Relaxed surfaces of SnCl2 (Pnma)

Miller indices refer to the conventional cell with roughly a = 7.7 Å, b = 4.4 Å, c = 9.2 Å. A slab's termination, or an adsorbate's site, needn't be the most stable one. Unless it was free, the lattice is the bulk crystal's, which may come from another functional.

A (101) slab (16 Cl and 8 Sn atoms), relaxed in r2SCAN+rVV10:
24
Lattice="4.3151 0 0 0 12.1607 0 0 0 25.4797" pbc="T T F"
Cl 1.079 11.712 7.121
Cl 1.079 4.776 7.845
Sn 3.236 6.423 8.037
Cl 3.236 1.93 8.744
Sn 3.236 11.522 8.738
Cl 1.079 8.274 9.035
Cl 3.236 5.813 10.494
Sn 1.079 2.636 10.682
Cl 1.079 0.032 10.882
Cl 3.236 9.419 11.46
Sn 1.079 7.762 11.645
Cl 3.236 2.298 12.363
Cl 1.079 4.824 13.117
Sn 3.236 11.52 13.835
Cl 1.079 9.863 14.02
Cl 3.236 7.089 14.598
Sn 3.236 4.485 14.797
Cl 1.079 1.308 14.985
Cl 3.236 11.008 16.445
Cl 1.079 5.191 16.735
Sn 1.079 7.76 16.742
Sn 1.079 0.698 17.443
Cl 3.236 2.345 17.635
Cl 3.236 7.569 18.359
